Relaxed structures from a DFT study of Ge substituting for Cu at the Σ5 (210)[001] symmetric tilt grain boundary in fcc Cu; one Ge atom per 0.14 nm² of boundary, pulled along its normal at 0 K with the lateral lattice held, 30-site bicrystal 3.6 Å across at its narrowest with boundaries 12 Å apart

They can include metastable forms, forms that only their symmetry keeps from distorting, and reference structures, such as a clean host or a free molecule. Many lattices were held, and may come from another functional. Learned potentials proposed many of the starting structures, and made any amorphous part.

A periodic cell (28 Cu and 2 Ge atoms), relaxed in r2SCAN with the lattice held, which leaves a compressive stress of 3.0 GPa along z:
30
Lattice="3.5828 0 0 -1.7914 4.0057 0 0 0 24.735" pbc="T T T"
Cu 0.899 0.103 0.105
Cu 0.9 2.585 1.159
Cu 2.69 0.984 1.77
Cu -0.892 3.416 2.614
Cu 0.899 1.782 3.43
Cu 2.69 0.183 4.195
Cu -0.892 2.577 4.989
Cu 0.898 0.959 5.785
Cu 0.898 3.353 6.566
Cu 2.689 1.738 7.358
Cu 0.897 0.131 8.154
Cu 0.897 2.552 8.923
Cu 2.687 0.926 9.759
Cu -0.897 3.348 10.623
Ge 0.893 1.718 11.257
Cu 0.89 3.904 12.473
Cu 0.889 1.422 13.525
Cu -0.901 3.023 14.137
Cu 2.681 0.591 14.981
Cu 0.89 2.226 15.797
Cu -0.902 3.824 16.562
Cu 2.681 1.43 17.357
Cu 0.891 3.048 18.152
Cu 0.891 0.654 18.934
Cu -0.9 2.269 19.726
Cu 0.892 3.876 20.522
Cu 0.892 1.455 21.291
Cu -0.898 3.082 22.127
Cu 2.686 0.659 22.99
Ge 0.896 2.289 23.624

A periodic cell (28 Cu and 2 Ge atoms), relaxed in r2SCAN with the lattice held, which leaves a tensile stress of 3.2 GPa along z:
30
Lattice="3.5828 0 0 -1.7914 4.0057 0 0 0 25.4771" pbc="T T T"
Cu 0.9 0.064 0.132
Cu 0.897 2.5 1.182
Cu 2.687 0.9 1.869
Cu -0.896 3.343 2.695
Cu 0.894 1.733 3.53
Cu 2.685 0.138 4.333
Cu -0.899 2.547 5.139
Cu 0.891 0.945 5.954
Cu 0.89 3.351 6.765
Cu 2.681 1.752 7.571
Cu 0.889 0.16 8.388
Cu 0.888 2.587 9.185
Cu 2.679 0.982 10.032
Cu -0.906 3.403 10.91
Ge 0.885 1.764 11.601
Cu 0.887 3.936 12.871
Cu 0.89 1.499 13.92
Cu -0.899 3.099 14.607
Cu 2.683 0.656 15.433
Cu 0.893 2.267 16.268
Cu -0.898 3.861 17.07
Cu 2.686 1.452 17.876
Cu 0.896 3.055 18.691
Cu 0.897 0.649 19.502
Cu -0.894 2.247 20.308
Cu 0.898 3.839 21.125
Cu 0.899 1.412 21.923
Cu -0.892 3.018 22.769
Cu 2.693 0.597 23.647
Ge 0.902 2.235 24.339

A periodic cell (28 Cu and 2 Ge atoms), relaxed in r2SCAN with the lattice held, which leaves a tensile stress of 8.3 GPa along z:
30
Lattice="3.5828 0 0 -1.7914 4.0057 0 0 0 26.2191" pbc="T T T"
Cu 0.9 0.068 0.178
Cu 0.897 2.483 1.209
Cu 2.687 0.882 1.962
Cu -0.895 3.328 2.781
Cu 0.895 1.735 3.632
Cu 2.686 0.145 4.466
Cu -0.897 2.563 5.288
Cu 0.892 0.97 6.121
Cu 0.891 3.382 6.957
Cu 2.682 1.793 7.78
Cu 0.891 0.211 8.617
Cu 0.89 2.643 9.437
Cu 2.681 1.049 10.297
Cu -0.905 3.464 11.195
Ge 0.89 1.816 11.941
Cu 0.889 3.946 13.287
Cu 0.893 1.531 14.318
Cu -0.897 3.132 15.07
Cu 2.685 0.685 15.889
Cu 0.894 2.278 16.741
Cu -0.897 3.867 17.575
Cu 2.687 1.45 18.397
Cu 0.897 3.042 19.23
Cu 0.897 0.63 20.066
Cu -0.894 2.219 20.889
Cu 0.898 3.802 21.726
Cu 0.899 1.37 22.546
Cu -0.893 2.964 23.406
Cu 2.693 0.549 24.304
Ge 0.898 2.197 25.051

A periodic cell (28 Cu and 2 Ge atoms), relaxed in r2SCAN with the lattice held, which leaves a tensile stress of 12.3 GPa along z:
30
Lattice="3.5828 0 0 -1.7914 4.0057 0 0 0 26.9612" pbc="T T T"
Cu 0.901 0.093 0.243
Cu 0.898 2.49 1.24
Cu 2.688 0.887 2.055
Cu -0.893 3.333 2.869
Cu 0.898 1.752 3.74
Cu 2.689 0.166 4.6
Cu -0.894 2.589 5.437
Cu 0.896 1.002 6.289
Cu 0.896 3.419 7.145
Cu 2.687 1.836 7.984
Cu 0.895 0.26 8.844
Cu 0.894 2.696 9.677
Cu 2.686 1.108 10.557
Cu -0.901 3.512 11.474
Ge 0.897 1.858 12.278
Cu 0.891 3.921 13.726
Cu 0.896 1.526 14.72
Cu -0.895 3.129 15.536
Cu 2.687 0.684 16.35
Cu 0.896 2.264 17.221
Cu -0.895 3.851 18.08
Cu 2.689 1.428 18.917
Cu 0.899 3.015 19.77
Cu 0.9 0.598 20.625
Cu -0.892 2.182 21.465
Cu 0.901 3.758 22.324
Cu 0.902 1.322 23.157
Cu -0.891 2.911 24.037
Cu 2.696 0.506 24.954
Ge 0.898 2.16 25.759

A periodic cell (28 Cu and 2 Ge atoms), relaxed in r2SCAN with the lattice held, which leaves a tensile stress of 14.6 GPa along z:
30
Lattice="3.5828 0 0 -1.7914 4.0057 0 0 0 27.7032" pbc="T T T"
Cu 0.901 0.189 0.376
Cu 0.901 2.568 1.277
Cu 2.691 0.959 2.161
Cu -0.89 3.397 2.968
Cu 0.901 1.824 3.859
Cu 2.691 0.24 4.736
Cu -0.892 2.664 5.583
Cu 0.898 1.079 6.453
Cu 0.898 3.499 7.327
Cu 2.69 1.916 8.176
Cu 0.897 0.343 9.057
Cu 0.895 2.781 9.898
Cu 2.688 1.191 10.797
Cu -0.898 3.581 11.735
Ge 0.898 1.924 12.583
Cu 0.896 3.825 14.228
Cu 0.897 1.446 15.129
Cu -0.893 3.055 16.013
Cu 2.688 0.617 16.82
Cu 0.897 2.19 17.711
Cu -0.893 3.773 18.588
Cu 2.69 1.348 19.435
Cu 0.9 2.934 20.305
Cu 0.901 0.514 21.179
Cu -0.891 2.097 22.028
Cu 0.901 3.67 22.908
Cu 0.904 1.233 23.749
Cu -0.888 2.822 24.649
Cu 2.698 0.432 25.586
Ge 0.902 2.089 26.434

A periodic cell (28 Cu and 2 Ge atoms), relaxed in r2SCAN with the lattice held, which leaves a tensile stress of 14.6 GPa along z:
30
Lattice="3.5828 0 0 -1.7914 4.0057 0 0 0 28.0743" pbc="T T T"
Cu 0.877 0.311 0.491
Cu 0.884 2.676 1.33
Cu 2.672 1.064 2.236
Cu -0.909 3.494 3.039
Cu 0.882 1.921 3.941
Cu 2.673 0.339 4.816
Cu -0.911 2.764 5.663
Cu 0.88 1.178 6.537
Cu 0.88 3.598 7.415
Cu 2.671 2.016 8.264
Cu 0.879 0.442 9.147
Cu 0.876 2.881 9.99
Cu 2.668 1.289 10.892
Cu -0.917 3.677 11.83
Ge 0.877 2.025 12.684
Cu 0.923 3.705 14.532
Cu 0.916 1.34 15.371
Cu -0.872 2.952 16.277
Cu 2.709 0.522 17.08
Cu 0.918 2.095 17.983
Cu -0.873 3.678 18.856
Cu 2.71 1.253 19.704
Cu 0.92 2.84 20.578
Cu 0.92 0.42 21.457
Cu -0.871 2.003 22.304
Cu 0.92 3.578 23.188
Cu 0.924 1.14 24.031
Cu -0.869 2.732 24.932
Cu 2.716 0.345 25.871
Ge 0.922 1.998 26.724

A periodic cell (28 Cu and 2 Ge atoms), relaxed in PBEsol with the lattice held, which leaves a compressive stress of 2.8 GPa along z:
30
Lattice="3.5692 0 0 -1.7846 3.9905 0 0 0 24.6412" pbc="T T T"
Cu 0.894 0.084 0.089
Cu 0.892 2.578 1.149
Cu 2.676 0.985 1.737
Cu -0.893 3.406 2.595
Cu 0.891 1.775 3.408
Cu 2.675 0.186 4.166
Cu -0.895 2.569 4.96
Cu 0.888 0.958 5.755
Cu 0.888 3.344 6.531
Cu 2.672 1.735 7.323
Cu 0.886 0.134 8.116
Cu 0.886 2.545 8.883
Cu 2.67 0.923 9.713
Cu -0.9 3.34 10.581
Ge 0.883 1.719 11.21
Cu 0.885 3.902 12.411
Cu 0.887 1.407 13.469
Cu -0.897 3.001 14.057
Cu 2.672 0.58 14.916
Cu 0.889 2.212 15.728
Cu -0.896 3.801 16.487
Cu 2.674 1.417 17.281
Cu 0.89 3.028 18.075
Cu 0.89 0.642 18.852
Cu -0.894 2.251 19.644
Cu 0.891 3.853 20.437
Cu 0.891 1.441 21.204
Cu -0.893 3.064 22.034
Cu 2.678 0.647 22.901
Ge 0.894 2.268 23.531

A periodic cell (28 Cu and 2 Ge atoms), relaxed in PBEsol with the lattice held, which leaves a tensile stress of 3.4 GPa along z:
30
Lattice="3.5692 0 0 -1.7846 3.9905 0 0 0 25.3805" pbc="T T T"
Cu 0.885 0.047 0.111
Cu 0.884 2.498 1.174
Cu 2.667 0.906 1.835
Cu -0.903 3.339 2.676
Cu 0.881 1.73 3.508
Cu 2.665 0.145 4.303
Cu -0.905 2.544 5.111
Cu 0.878 0.948 5.924
Cu 0.878 3.345 6.729
Cu 2.662 1.752 7.536
Cu 0.877 0.165 8.351
Cu 0.876 2.582 9.145
Cu 2.661 0.979 9.987
Cu -0.911 3.396 10.866
Ge 0.874 1.766 11.555
Cu 0.878 3.941 12.803
Cu 0.881 1.49 13.864
Cu -0.903 3.083 14.526
Cu 2.665 0.65 15.367
Cu 0.882 2.259 16.198
Cu -0.903 3.844 16.993
Cu 2.667 1.445 17.801
Cu 0.884 3.042 18.614
Cu 0.884 0.645 19.42
Cu -0.9 2.238 20.226
Cu 0.885 3.825 21.04
Cu 0.886 1.408 21.836
Cu -0.899 3.011 22.678
Cu 2.672 0.594 23.556
Ge 0.887 2.223 24.246

A periodic cell (28 Cu and 2 Ge atoms), relaxed in PBEsol with the lattice held, which leaves a tensile stress of 8.7 GPa along z:
30
Lattice="3.5692 0 0 -1.7846 3.9905 0 0 0 26.1197" pbc="T T T"
Cu 0.881 0.04 0.151
Cu 0.88 2.462 1.206
Cu 2.663 0.868 1.933
Cu -0.906 3.305 2.764
Cu 0.878 1.714 3.612
Cu 2.662 0.132 4.44
Cu -0.907 2.539 5.262
Cu 0.876 0.952 6.094
Cu 0.876 3.356 6.924
Cu 2.66 1.773 7.747
Cu 0.875 0.195 8.583
Cu 0.874 2.616 9.4
Cu 2.659 1.026 10.257
Cu -0.913 3.436 11.152
Ge 0.874 1.799 11.902
Cu 0.881 3.947 13.21
Cu 0.882 1.526 14.266
Cu -0.901 3.119 14.993
Cu 2.667 0.682 15.825
Cu 0.883 2.274 16.673
Cu -0.901 3.856 17.5
Cu 2.669 1.449 18.322
Cu 0.885 3.035 19.154
Cu 0.886 0.632 19.985
Cu -0.899 2.214 20.807
Cu 0.886 3.793 21.643
Cu 0.887 1.371 22.46
Cu -0.898 2.961 23.317
Cu 2.674 0.551 24.212
Ge 0.886 2.189 24.962

A periodic cell (28 Cu and 2 Ge atoms), relaxed in PBEsol with the lattice held, which leaves a tensile stress of 12.8 GPa along z:
30
Lattice="3.5692 0 0 -1.7846 3.9905 0 0 0 26.8589" pbc="T T T"
Cu 0.868 0.05 0.195
Cu 0.867 2.451 1.235
Cu 2.65 0.856 2.023
Cu -0.918 3.293 2.849
Cu 0.866 1.714 3.715
Cu 2.65 0.135 4.568
Cu -0.919 2.548 5.407
Cu 0.864 0.967 6.257
Cu 0.864 3.376 7.108
Cu 2.648 1.799 7.949
Cu 0.863 0.226 8.804
Cu 0.861 2.652 9.638
Cu 2.647 1.067 10.512
Cu -0.926 3.468 11.426
Ge 0.865 1.822 12.241
Cu 0.893 3.932 13.625
Cu 0.892 1.53 14.665
Cu -0.891 3.125 15.452
Cu 2.676 0.689 16.278
Cu 0.892 2.267 17.144
Cu -0.892 3.847 17.998
Cu 2.677 1.434 18.836
Cu 0.894 3.015 19.686
Cu 0.893 0.606 20.539
Cu -0.891 2.183 21.378
Cu 0.894 3.755 22.234
Cu 0.895 1.331 23.068
Cu -0.891 2.914 23.944
Cu 2.681 0.514 24.855
Ge 0.891 2.159 25.67

A periodic cell (28 Cu and 2 Ge atoms), relaxed in PBEsol with the lattice held, which leaves a tensile stress of 15.1 GPa along z:
30
Lattice="3.5692 0 0 -1.7846 3.9905 0 0 0 27.5982" pbc="T T T"
Cu 0.574 0.11 0.304
Cu 0.642 2.486 1.283
Cu 2.41 0.891 2.127
Cu -1.15 3.324 2.947
Cu 0.627 1.75 3.834
Cu 2.417 0.172 4.703
Cu -1.153 2.587 5.551
Cu 0.633 1.008 6.421
Cu 0.634 3.419 7.284
Cu 2.419 1.843 8.137
Cu 0.637 0.272 9.015
Cu 0.63 2.698 9.852
Cu 2.42 1.115 10.741
Cu -1.155 3.497 11.659
Ge 0.649 1.863 12.591
Cu 1.188 3.875 14.103
Cu 1.121 1.5 15.082
Cu -0.647 3.095 15.927
Cu 2.913 0.662 16.746
Cu 1.136 2.236 17.633
Cu -0.653 3.814 18.502
Cu 2.917 1.399 19.349
Cu 1.131 2.978 20.219
Cu 1.13 0.567 21.083
Cu -0.655 2.143 21.936
Cu 1.128 3.714 22.814
Cu 1.135 1.287 23.651
Cu -0.655 2.869 24.539
Cu 2.92 0.488 25.457
Ge 1.115 2.122 26.389

A periodic cell (28 Cu and 2 Ge atoms), relaxed in PBEsol with the lattice held, which leaves a tensile stress of 16.6 GPa along z:
30
Lattice="3.5692 0 0 -1.7846 3.9905 0 0 0 28.3374" pbc="T T T"
Cu 0.483 0.157 0.369
Cu 0.571 2.518 1.347
Cu 2.334 0.919 2.224
Cu -1.225 3.347 3.047
Cu 0.551 1.772 3.953
Cu 2.34 0.193 4.838
Cu 2.339 2.608 5.697
Cu 0.557 1.027 6.585
Cu 0.556 3.438 7.462
Cu 2.342 1.861 8.328
Cu 0.558 0.289 9.224
Cu 0.551 2.716 10.071
Cu 2.34 1.13 10.968
Cu -1.236 3.498 11.914
Ge 0.598 1.865 12.925
Cu 1.282 3.818 14.537
Cu 1.196 1.457 15.516
Cu -0.567 3.057 16.392
Cu 2.992 0.629 17.217
Cu 1.216 2.204 18.122
Cu -0.574 3.783 19.005
Cu -0.573 1.368 19.867
Cu 1.21 2.949 20.752
Cu 1.21 0.538 21.631
Cu -0.575 2.114 22.497
Cu 1.208 3.687 23.393
Cu 1.215 1.26 24.238
Cu -0.573 2.847 25.136
Cu 3.003 0.48 26.086
Ge 1.169 2.112 27.095

A periodic cell (28 Cu and 2 Ge atoms), relaxed in PBEsol with the lattice held, which leaves a tensile stress of 17.2 GPa along z:
30
Lattice="3.5692 0 0 -1.7846 3.9905 0 0 0 28.707" pbc="T T T"
Cu 0.439 0.177 0.402
Cu 0.531 2.534 1.395
Cu 2.292 0.934 2.275
Cu -1.267 3.361 3.107
Cu 0.509 1.785 4.019
Cu 2.298 0.206 4.909
Cu 2.296 2.621 5.777
Cu 0.514 1.039 6.669
Cu 0.512 3.449 7.554
Cu 2.298 1.872 8.428
Cu 0.514 0.299 9.329
Cu 0.508 2.725 10.182
Cu 2.296 1.136 11.08
Cu -1.278 3.497 12.047
Ge 0.578 1.866 13.095
Cu 1.329 3.794 14.761
Cu 1.239 1.437 15.751
Cu -0.521 3.039 16.63
Cu 3.038 0.612 17.463
Cu 1.262 2.188 18.375
Cu -0.526 3.768 19.264
Cu -0.524 1.354 20.133
Cu 1.258 2.936 21.025
Cu 1.258 0.526 21.909
Cu -0.527 2.103 22.784
Cu 1.257 3.678 23.685
Cu 1.264 1.252 24.537
Cu -0.524 2.842 25.435
Cu 3.05 0.48 26.403
Ge 1.194 2.111 27.452

A periodic cell (28 Cu and 2 Ge atoms), relaxed in PBEsol with the lattice held, which leaves a tensile stress of 17.4 GPa along z:
30
Lattice="3.5692 0 0 -1.7846 3.9905 0 0 0 28.8919" pbc="T T T"
Cu 0.419 0.188 0.424
Cu 0.511 2.543 1.426
Cu 2.273 0.941 2.305
Cu -1.287 3.368 3.142
Cu 0.489 1.79 4.057
Cu 2.277 0.211 4.949
Cu 2.276 2.624 5.821
Cu 0.494 1.043 6.716
Cu 0.493 3.452 7.603
Cu 2.279 1.875 8.481
Cu 0.495 0.3 9.384
Cu 0.49 2.725 10.239
Cu 2.277 1.134 11.14
Cu -1.294 3.495 12.115
Ge 0.573 1.861 13.18
Cu 1.349 3.777 14.874
Cu 1.258 1.422 15.873
Cu -0.503 3.024 16.753
Cu 3.057 0.598 17.59
Cu 1.281 2.176 18.504
Cu -0.508 3.756 19.397
Cu -0.505 1.342 20.269
Cu 1.276 2.925 21.163
Cu 1.278 0.516 22.051
Cu -0.509 2.093 22.929
Cu 1.276 3.669 23.832
Cu 1.281 1.244 24.687
Cu -0.506 2.835 25.587
Cu 3.065 0.475 26.563
Ge 1.199 2.11 27.629

A periodic cell (28 Cu and 2 Ge atoms), relaxed in RPBE with the lattice held, which leaves a compressive stress of 2.0 GPa along z:
30
Lattice="3.6801 0 0 -1.84 4.1144 0 0 0 25.4065" pbc="T T T"
Cu 0.923 0.096 0.103
Cu 0.922 2.655 1.18
Cu 2.761 1.009 1.81
Cu -0.92 3.505 2.677
Cu 0.919 1.829 3.516
Cu 2.759 0.189 4.304
Cu -0.922 2.649 5.121
Cu 0.917 0.99 5.938
Cu 0.917 3.45 6.743
Cu 2.756 1.793 7.556
Cu 0.915 0.144 8.374
Cu 0.915 2.63 9.164
Cu 2.755 0.96 10.024
Cu -0.926 3.446 10.909
Ge 0.912 1.775 11.557
Cu 0.912 4.01 12.806
Cu 0.914 1.451 13.883
Cu -0.926 3.097 14.513
Cu 2.754 0.6 15.38
Cu 0.915 2.276 16.219
Cu -0.925 3.917 17.006
Cu 2.756 1.456 17.824
Cu 0.917 3.117 18.641
Cu 0.917 0.657 19.446
Cu -0.923 2.314 20.259
Cu 0.918 3.962 21.077
Cu 0.918 1.476 21.867
Cu -0.922 3.147 22.727
Cu 2.758 0.66 23.612
Ge 0.919 2.331 24.26

A periodic cell (28 Cu and 2 Ge atoms), relaxed in RPBE with the lattice held, which leaves a tensile stress of 2.8 GPa along z:
30
Lattice="3.6801 0 0 -1.84 4.1144 0 0 0 26.1687" pbc="T T T"
Cu 0.924 0.063 0.13
Cu 0.921 2.579 1.204
Cu 2.76 0.934 1.91
Cu -0.92 3.442 2.759
Cu 0.92 1.789 3.618
Cu 2.76 0.153 4.443
Cu -0.921 2.629 5.274
Cu 0.918 0.985 6.11
Cu 0.918 3.455 6.945
Cu 2.757 1.815 7.774
Cu 0.917 0.18 8.614
Cu 0.916 2.671 9.432
Cu 2.756 1.02 10.304
Cu -0.927 3.506 11.203
Ge 0.915 1.825 11.909
Cu 0.907 4.041 13.213
Cu 0.91 1.524 14.288
Cu -0.928 3.169 14.994
Cu 2.752 0.661 15.843
Cu 0.912 2.313 16.702
Cu -0.928 3.949 17.527
Cu 2.753 1.473 18.358
Cu 0.914 3.118 19.194
Cu 0.915 0.648 20.029
Cu -0.925 2.289 20.858
Cu 0.915 3.923 21.697
Cu 0.916 1.431 22.516
Cu -0.924 3.083 23.388
Cu 2.758 0.597 24.287
Ge 0.917 2.277 24.993

A periodic cell (28 Cu and 2 Ge atoms), relaxed in RPBE with the lattice held, which leaves a tensile stress of 6.7 GPa along z:
30
Lattice="3.6801 0 0 -1.84 4.1144 0 0 0 26.9309" pbc="T T T"
Cu 0.925 0.057 0.163
Cu 0.921 2.541 1.229
Cu 2.759 0.895 2.002
Cu -0.921 3.405 2.843
Cu 0.919 1.771 3.719
Cu 2.759 0.137 4.577
Cu -0.922 2.62 5.423
Cu 0.917 0.984 6.279
Cu 0.917 3.461 7.139
Cu 2.756 1.83 7.985
Cu 0.916 0.205 8.847
Cu 0.915 2.7 9.687
Cu 2.756 1.06 10.577
Cu -0.928 3.541 11.493
Ge 0.915 1.852 12.256
Cu 0.913 4.034 13.63
Cu 0.916 1.55 14.694
Cu -0.922 3.196 15.469
Cu 2.757 0.686 16.309
Cu 0.917 2.321 17.185
Cu -0.922 3.955 18.043
Cu 2.758 1.472 18.89
Cu 0.919 3.108 19.746
Cu 0.92 0.631 20.605
Cu -0.92 2.263 21.451
Cu 0.921 3.889 22.313
Cu 0.921 1.393 23.153
Cu -0.919 3.033 24.043
Cu 2.764 0.552 24.958
Ge 0.92 2.242 25.722

A periodic cell (28 Cu and 2 Ge atoms), relaxed in RPBE with the lattice held, which leaves a tensile stress of 9.7 GPa along z:
30
Lattice="3.6801 0 0 -1.84 4.1144 0 0 0 27.6931" pbc="T T T"
Cu 0.917 0.096 0.238
Cu 0.913 2.56 1.264
Cu 2.751 0.909 2.101
Cu -0.928 3.418 2.938
Cu 0.911 1.794 3.834
Cu 2.751 0.164 4.717
Cu -0.93 2.65 5.579
Cu 0.909 1.019 6.456
Cu 0.908 3.501 7.335
Cu 2.748 1.873 8.198
Cu 0.907 0.253 9.083
Cu 0.906 2.752 9.936
Cu 2.748 1.116 10.847
Cu -0.935 3.584 11.784
Ge 0.91 1.887 12.604
Cu 0.916 3.998 14.082
Cu 0.92 1.533 15.11
Cu -0.918 3.183 15.946
Cu 2.761 0.675 16.783
Cu 0.921 2.298 17.679
Cu -0.918 3.929 18.563
Cu 2.762 1.443 19.425
Cu 0.923 3.073 20.302
Cu 0.923 0.592 21.18
Cu -0.917 2.219 22.044
Cu 0.924 3.839 22.929
Cu 0.925 1.34 23.781
Cu -0.916 2.977 24.694
Cu 2.767 0.508 25.63
Ge 0.921 2.206 26.452

A periodic cell (28 Cu and 2 Ge atoms), relaxed in RPBE with the lattice held, which leaves a tensile stress of 11.3 GPa along z:
30
Lattice="3.6801 0 0 -1.84 4.1144 0 0 0 28.4553" pbc="T T T"
Cu 0.893 0.193 0.352
Cu 0.898 2.637 1.305
Cu 2.734 0.982 2.204
Cu -0.944 3.483 3.035
Cu 0.895 1.864 3.955
Cu 2.735 0.235 4.855
Cu -0.945 2.722 5.728
Cu 0.894 1.091 6.624
Cu 0.894 3.573 7.521
Cu 2.734 1.946 8.395
Cu 0.894 0.327 9.302
Cu 0.89 2.827 10.162
Cu 2.732 1.189 11.095
Cu -0.951 3.641 12.054
Ge 0.893 1.94 12.924
Cu 0.934 3.911 14.579
Cu 0.929 1.466 15.533
Cu -0.907 3.122 16.432
Cu 2.77 0.62 17.263
Cu 0.931 2.239 18.183
Cu -0.909 3.869 19.083
Cu 2.772 1.382 19.956
Cu 0.933 3.013 20.852
Cu 0.933 0.53 21.749
Cu -0.908 2.159 22.623
Cu 0.933 3.776 23.529
Cu 0.935 1.276 24.39
Cu -0.905 2.914 25.322
Cu 2.776 0.462 26.281
Ge 0.933 2.163 27.15

A periodic cell (28 Cu and 2 Ge atoms), relaxed in RPBE with the lattice held, which leaves a tensile stress of 11.5 GPa along z:
30
Lattice="3.6801 0 0 -1.84 4.1144 0 0 0 28.6458" pbc="T T T"
Cu 0.853 0.23 0.396
Cu 0.868 2.669 1.323
Cu 2.701 1.011 2.235
Cu -0.976 3.511 3.064
Cu 0.862 1.893 3.99
Cu 2.702 0.264 4.892
Cu -0.978 2.752 5.767
Cu 0.861 1.122 6.665
Cu 0.861 3.604 7.566
Cu 2.701 1.976 8.441
Cu 0.861 0.357 9.351
Cu 0.858 2.858 10.212
Cu 2.699 1.219 11.147
Cu -0.984 3.666 12.108
Ge 0.862 1.964 12.99
Cu 0.982 3.863 14.72
Cu 0.965 1.424 15.646
Cu -0.868 3.081 16.558
Cu 2.808 0.582 17.388
Cu 0.97 2.2 18.313
Cu -0.87 3.83 19.215
Cu 2.81 1.342 20.09
Cu 0.971 2.973 20.988
Cu 0.971 0.491 21.889
Cu -0.869 2.119 22.764
Cu 0.97 3.738 23.674
Cu 0.974 1.237 24.535
Cu -0.868 2.877 25.471
Cu 2.814 0.43 26.435
Ge 0.969 2.131 27.313
